Relaxed structures: P-62m CaP(10-10) on Fm-3m CaS(100)

3 cells of CaP(10-10) on 8 of CaS(100), with [0001] along [001]; the film is strained by −0.4% and −0.6% in the plane and +0.4% along its normal. The learned potential PET-MAD placed the film on the substrate, for up to three pairs of terminations. DFT then relaxed up to 6 Å on each side of the interface, with the rest of the substrate held and the rest of the film rigid, and the same atoms of each slab alone.

The interface (128 Ca, 72 P and 56 S atoms), relaxed in r2SCAN+rVV10:
256
Lattice="4.0193 4.0193 0 -16.0772 16.0772 0 0 0 57.6" pbc="T T F"
S -2.006 2.008 6.684
S -6.026 6.027 6.684
S -2.006 6.027 6.684
S -10.045 10.046 6.684
S -6.026 10.046 6.684
S -14.064 14.066 6.684
S -10.045 14.066 6.684
S -14.064 18.085 6.684
Ca -4.016 4.017 6.765
Ca 0.003 4.017 6.765
Ca -8.035 8.036 6.765
Ca -4.016 8.036 6.765
Ca -12.055 12.055 6.765
Ca -8.035 12.055 6.765
Ca -16.074 16.074 6.765
Ca -12.055 16.074 6.765
Ca -2.007 2.009 9.524
Ca 2.012 2.009 9.524
Ca -6.027 6.028 9.524
Ca -2.007 6.028 9.524
Ca -10.046 10.047 9.524
Ca -6.027 10.047 9.524
Ca -14.065 14.067 9.524
Ca -10.046 14.067 9.524
S 0 -0.001 9.559
S -4.019 4.019 9.559
S 0 4.019 9.559
S -8.038 8.038 9.559
S -4.019 8.038 9.559
S -12.057 12.057 9.559
S -8.038 12.057 9.559
S -12.057 16.076 9.559
Ca 0 0 12.382
S -2.01 2.01 12.382
S 2.01 2.01 12.382
Ca -4.019 4.019 12.382
Ca 0 4.019 12.382
S -6.029 6.029 12.382
S -2.01 6.029 12.382
Ca -8.039 8.039 12.382
Ca -4.019 8.039 12.382
S -10.048 10.048 12.382
S -6.029 10.048 12.382
Ca -12.058 12.058 12.382
Ca -8.039 12.058 12.382
S -14.067 14.068 12.382
S -10.048 14.068 12.382
Ca -12.058 16.077 12.382
S 0 0 15.223
Ca -2.01 2.01 15.223
Ca 2.01 2.01 15.223
S -4.019 4.019 15.223
S 0 4.019 15.223
Ca -6.029 6.029 15.223
Ca -2.01 6.029 15.223
S -8.039 8.039 15.223
S -4.019 8.039 15.223
Ca -10.048 10.048 15.223
Ca -6.029 10.048 15.223
S -12.058 12.058 15.223
S -8.039 12.058 15.223
Ca -14.067 14.068 15.223
Ca -10.048 14.068 15.223
S -12.058 16.077 15.223
Ca 0 0 18.066
S -2.01 2.01 18.066
S 2.01 2.01 18.066
Ca -4.019 4.019 18.066
Ca 0 4.019 18.066
S -6.029 6.029 18.066
S -2.01 6.029 18.066
Ca -8.039 8.039 18.066
Ca -4.019 8.039 18.066
S -10.048 10.048 18.066
S -6.029 10.048 18.066
Ca -12.058 12.058 18.066
Ca -8.039 12.058 18.066
S -14.067 14.068 18.066
S -10.048 14.068 18.066
Ca -12.058 16.077 18.066
Ca 1.978 5.951 20.841
S -0.013 8.001 20.811
S -12.088 16.078 20.82
Ca 1.947 2 20.852
S -0.092 3.994 20.871
Ca -6.011 6.043 20.89
Ca -2.054 6.019 20.854
Ca -10.032 14.11 20.926
Ca -10.06 18.068 20.866
S -12.071 20.034 20.897
S -3.985 8.043 20.958
S -8 8.072 20.982
Ca -10.015 10.092 21.02
Ca -5.981 10.073 21.002
S -12.041 12.109 20.975
S -8.014 12.108 20.987
S 1.79 5.974 23.534
Ca 0 7.916 23.484
Ca -12.197 16.14 23.487
S -5.787 5.917 23.588
S -14.103 17.964 23.554
Ca -0.019 3.725 23.708
S -10.134 14.359 23.668
Ca 3.735 4.09 23.848
Ca -8.126 12.31 23.811
Ca -7.742 7.915 23.859
S -6.038 10.226 23.892
S -9.862 10.024 23.972
Ca -3.905 8.096 24.207
Ca -11.971 12.204 24.203
S -1.99 5.84 24.403
S -10.227 18.163 24.411
P -0.063 2.196 26.563
Ca -10.88 15.587 26.572
P 2.492 4.478 26.675
Ca -0.346 5.016 26.685
P -5.443 7.548 26.717
P -3.03 9.983 26.713
Ca -5.772 10.275 26.665
Ca -4.332 5.077 26.799
Ca -9.711 10.192 26.828
P -10.633 12.77 26.785
P -8.212 15.209 26.863
Ca -14.981 15.615 26.865
Ca -1.758 2.353 28.833
Ca 2.011 2.59 28.78
P -2.24 5.311 28.833
P -0.647 6.918 28.775
P -7.625 10.575 28.84
P -6.035 12.16 28.847
P -12.888 15.953 28.765
P -11.307 17.53 28.818
Ca -7.189 7.719 28.948
Ca -3.391 8.007 28.856
Ca -12.477 13.086 28.935
Ca -8.725 13.277 28.917
Ca -4.266 4.869 30.901
Ca -9.655 10.207 30.907
Ca -14.986 15.574 30.874
P 0.05 2.166 31.055
P 2.433 4.557 31.065
P -5.318 7.523 31.094
P -2.919 9.905 31.106
P -10.671 12.876 31.119
P -8.281 15.267 31.118
Ca -0.477 5.093 31.198
Ca -5.855 10.432 31.237
Ca -11.196 15.809 31.219
Ca 2.194 2.406 33.118
Ca -3.165 7.766 33.118
Ca -8.524 13.125 33.118
P -2.644 4.845 33.272
P -0.238 7.235 33.269
P -8.003 10.204 33.272
P -5.597 12.594 33.269
P -13.362 15.563 33.272
P -10.956 17.953 33.269
Ca -1.592 2.175 33.439
Ca -6.951 7.535 33.439
Ca -12.31 12.894 33.439
P 0.462 2.551 35.483
P 2.02 4.159 35.484
Ca -4.472 5.034 35.481
Ca -0.68 5.271 35.484
P -4.897 7.91 35.483
P -3.339 9.518 35.484
Ca -9.831 10.393 35.481
Ca -6.039 10.63 35.484
P -10.256 13.269 35.483
P -8.698 14.877 35.484
Ca -15.19 15.752 35.481
Ca -11.398 15.989 35.484
Ca -1.593 2.176 37.527
Ca -6.952 7.536 37.527
Ca -12.311 12.895 37.527
P -2.645 4.847 37.697
P -0.238 7.235 37.697
P -8.004 10.206 37.697
P -5.597 12.595 37.697
P -13.363 15.565 37.697
P -10.956 17.953 37.697
Ca 2.193 2.407 37.85
Ca -3.166 7.766 37.85
Ca -8.525 13.125 37.85
Ca -0.486 5.086 39.749
Ca -5.845 10.445 39.749
Ca -11.204 15.804 39.749
P 0.035 2.166 39.903
P 2.442 4.555 39.9
P -5.324 7.525 39.903
P -2.918 9.914 39.9
P -10.683 12.884 39.903
P -8.277 15.273 39.9
Ca -4.271 4.855 40.071
Ca -9.63 10.214 40.071
Ca -14.99 15.573 40.071
Ca -1.792 2.354 42.113
Ca 2 2.592 42.116
P -2.217 5.231 42.114
P -0.66 6.838 42.115
Ca -7.151 7.713 42.113
Ca -3.359 7.951 42.116
P -7.577 10.59 42.114
P -6.019 12.197 42.115
Ca -12.51 13.072 42.113
Ca -8.718 13.31 42.116
P -12.936 15.949 42.114
P -11.378 17.556 42.115
Ca -4.272 4.856 44.158
Ca -9.631 10.215 44.158
Ca -14.99 15.574 44.158
P 0.035 2.167 44.328
P 2.441 4.556 44.328
P -5.324 7.527 44.328
P -2.918 9.915 44.328
P -10.683 12.886 44.328
P -8.277 15.274 44.328
Ca -0.486 5.087 44.481
Ca -5.845 10.446 44.481
Ca -11.204 15.805 44.481
Ca 2.194 2.406 46.381
Ca -3.165 7.766 46.381
Ca -8.524 13.125 46.381
P -2.644 4.845 46.535
P -0.238 7.235 46.532
P -8.003 10.204 46.535
P -5.597 12.594 46.532
P -13.362 15.563 46.535
P -10.956 17.953 46.532
Ca -1.603 2.182 46.685
Ca -6.962 7.541 46.685
Ca -12.321 12.9 46.685
Ca -4.485 5.061 48.687
Ca -9.844 10.42 48.687
Ca -15.203 15.779 48.687
P 0.429 2.579 48.8
P 2.02 4.169 48.804
Ca -0.708 5.303 48.752
P -4.93 7.938 48.8
P -3.339 9.528 48.804
Ca -6.067 10.662 48.752
P -10.29 13.297 48.8
P -8.698 14.887 48.804
Ca -11.426 16.021 48.752
Ca -1.73 2.312 50.661
Ca -7.089 7.671 50.661
Ca -12.448 13.03 50.661
P -2.715 4.846 50.906
P -0.251 7.289 50.894
Ca -2.964 7.562 50.931
P -8.074 10.205 50.906
P -5.61 12.648 50.894
Ca -8.323 12.921 50.931
P -13.433 15.565 50.906
P -10.969 18.007 50.894
Ca -13.682 18.28 50.931

The strained slab of P-62m CaP(10-10) alone (72 Ca and 72 P atoms), relaxed in r2SCAN+rVV10:
144
Lattice="4.0193 4.0193 0 -16.0772 16.0772 0 0 0 38.4" pbc="T T F"
P -0.017 2.179 7.082
P 2.415 4.599 7.095
Ca -0.283 4.877 7.072
P -5.376 7.538 7.082
P -2.944 9.957 7.095
Ca -5.642 10.236 7.072
P -10.735 12.897 7.082
P -8.303 15.317 7.095
Ca -11.001 15.595 7.072
Ca -4.438 5.015 7.351
Ca -9.797 10.374 7.351
Ca -15.156 15.733 7.351
Ca 1.955 2.637 9.225
P -2.249 5.258 9.198
P -0.663 6.842 9.196
Ca -3.404 7.996 9.225
P -7.608 10.617 9.198
P -6.022 12.201 9.196
Ca -8.763 13.355 9.225
P -12.967 15.976 9.198
P -11.381 17.561 9.196
Ca -1.784 2.357 9.287
Ca -7.143 7.716 9.287
Ca -12.502 13.075 9.287
Ca -4.29 4.864 11.29
Ca -9.649 10.223 11.29
Ca -15.008 15.582 11.29
P 0.037 2.169 11.495
P 2.427 4.557 11.497
P -5.322 7.528 11.495
P -2.932 9.916 11.497
P -10.681 12.887 11.495
P -8.291 15.275 11.497
Ca -0.493 5.087 11.603
Ca -5.852 10.446 11.603
Ca -11.211 15.805 11.603
Ca 2.184 2.411 13.509
Ca -3.175 7.77 13.509
Ca -8.534 13.129 13.509
P -2.654 4.85 13.663
P -0.248 7.24 13.66
P -8.013 10.209 13.663
P -5.607 12.599 13.66
P -13.372 15.568 13.663
P -10.966 17.958 13.66
Ca -1.602 2.18 13.83
Ca -6.961 7.54 13.83
Ca -12.32 12.899 13.83
P 0.452 2.556 15.874
P 2.01 4.164 15.875
Ca -4.481 5.039 15.873
Ca -0.69 5.276 15.876
P -4.907 7.915 15.874
P -3.349 9.523 15.875
Ca -9.841 10.398 15.873
Ca -6.049 10.635 15.876
P -10.266 13.274 15.874
P -8.708 14.882 15.875
Ca -15.2 15.757 15.873
Ca -11.408 15.994 15.876
Ca -1.602 2.181 17.918
Ca -6.961 7.54 17.918
Ca -12.32 12.899 17.918
P -2.654 4.852 18.088
P -0.248 7.24 18.088
P -8.013 10.211 18.088
P -5.607 12.599 18.088
P -13.372 15.57 18.088
P -10.966 17.958 18.088
Ca 2.183 2.412 18.241
Ca -3.176 7.771 18.241
Ca -8.535 13.13 18.241
Ca -0.496 5.091 20.141
Ca -5.855 10.45 20.141
Ca -11.214 15.809 20.141
P 0.026 2.171 20.295
P 2.432 4.56 20.291
P -5.334 7.53 20.295
P -2.927 9.919 20.291
P -10.693 12.889 20.295
P -8.286 15.278 20.291
Ca -4.281 4.86 20.462
Ca -9.64 10.219 20.462
Ca -14.999 15.578 20.462
Ca -1.802 2.359 22.504
Ca 1.99 2.597 22.507
P -2.227 5.236 22.506
P -0.669 6.843 22.507
Ca -7.161 7.718 22.504
Ca -3.369 7.956 22.507
P -7.586 10.595 22.506
P -6.029 12.202 22.507
Ca -12.52 13.077 22.504
Ca -8.728 13.315 22.507
P -12.945 15.954 22.506
P -11.387 17.561 22.507
Ca -4.282 4.861 24.549
Ca -9.641 10.22 24.549
Ca -15 15.579 24.549
P 0.025 2.172 24.72
P 2.432 4.561 24.719
P -5.334 7.531 24.72
P -2.927 9.92 24.719
P -10.693 12.89 24.72
P -8.286 15.279 24.719
Ca -0.496 5.092 24.873
Ca -5.855 10.451 24.873
Ca -11.214 15.81 24.873
Ca 2.184 2.411 26.772
Ca -3.175 7.77 26.772
Ca -8.534 13.129 26.772
P -2.654 4.85 26.926
P -0.248 7.24 26.923
P -8.013 10.209 26.926
P -5.607 12.599 26.923
P -13.372 15.568 26.926
P -10.966 17.958 26.923
Ca -1.613 2.187 27.076
Ca -6.972 7.546 27.076
Ca -12.331 12.905 27.076
Ca -4.495 5.066 29.078
Ca -0.718 5.308 29.144
Ca -9.854 10.425 29.078
Ca -6.077 10.667 29.144
Ca -15.213 15.784 29.078
Ca -11.436 16.026 29.144
P 0.419 2.584 29.192
P 2.01 4.174 29.195
P -4.94 7.943 29.192
P -3.349 9.533 29.195
P -10.299 13.302 29.192
P -8.708 14.892 29.195
Ca -1.74 2.316 31.052
Ca -7.099 7.676 31.052
Ca -12.458 13.034 31.052
P -2.724 4.851 31.298
P -0.261 7.294 31.285
Ca -2.974 7.567 31.322
P -8.084 10.21 31.298
P -5.62 12.653 31.285
Ca -8.333 12.926 31.322
P -13.443 15.569 31.298
P -10.979 18.012 31.285
Ca -13.692 18.285 31.322
